Relaxed crystal structures

Ca2IrPdP2 (Pmc21), relaxed in r2SCAN:
{"group": "Pmc2_1", "cell": {"a": 4.338, "b": 8.278, "c": 6.55}, "sites": [["Ca", "2a", 0, 0.0907, 0], ["Ca", "2a", 0, 0.3665, 0.4551], ["Ir", "2b", 0.5, 0.1563, 0.6857], ["Pd", "2b", 0.5, 0.333, 0.0871], ["P", "2b", 0.5, 0.1097, 0.3305], ["P", "2b", 0.5, 0.4198, 0.7554]]}

Ca3Au2Zn2P4 (P-3m1), relaxed in r2SCAN:
{"group": "P-3m1", "cell": {"a": 4.181, "c": 14.682}, "sites": [["Ca", "1a", 0, 0, 0], ["Ca", "2c", 0, 0, 0.2737], ["Au", "2d", "1/3", "2/3", 0.137], ["Zn", "2d", "1/3", "2/3", 0.5616], ["P", "2d", "1/3", "2/3", 0.393], ["P", "2d", "1/3", "2/3", 0.8627]]}

Ca3Ni2Zn2P4 (P-3m1), relaxed in r2SCAN:
{"group": "P-3m1", "cell": {"a": 3.902, "c": 15.189}, "sites": [["Ca", "1a", 0, 0, 0], ["Ca", "2c", 0, 0, 0.272], ["Ni", "2d", "1/3", "2/3", 0.1362], ["Zn", "2d", "1/3", "2/3", 0.5592], ["P", "2d", "1/3", "2/3", 0.3924], ["P", "2d", "1/3", "2/3", 0.8633]]}

Ca2Pd6P3 (P-62m), relaxed in r2SCAN:
{"group": "P-62m", "cell": {"a": 7.188, "c": 4.229}, "sites": [["Ca", "2c", "1/3", "2/3", 0], ["Pd", "3f", 0.2179, 0, 0], ["Pd", "3g", 0.6966, 0, 0.5], ["P", "3g", 0.3666, 0, 0.5]]}

CaLaPt2P2 (P-3m1), relaxed in r2SCAN:
{"group": "P-3m1", "cell": {"a": 4.139, "c": 8.295}, "sites": [["Ca", "1a", 0, 0, 0], ["La", "1b", 0, 0, 0.5], ["Pt", "2d", "1/3", "2/3", 0.2435], ["P", "2d", "1/3", "2/3", 0.75]]}

CaLaPt2P2 (P-6m2), relaxed in r2SCAN:
{"group": "P-6m2", "cell": {"a": 4.132, "c": 8.326}, "sites": [["Ca", "1a", 0, 0, 0], ["La", "1b", 0, 0, 0.5], ["Pt", "2h", "1/3", "2/3", 0.2396], ["P", "2i", "2/3", "1/3", 0.2522]]}
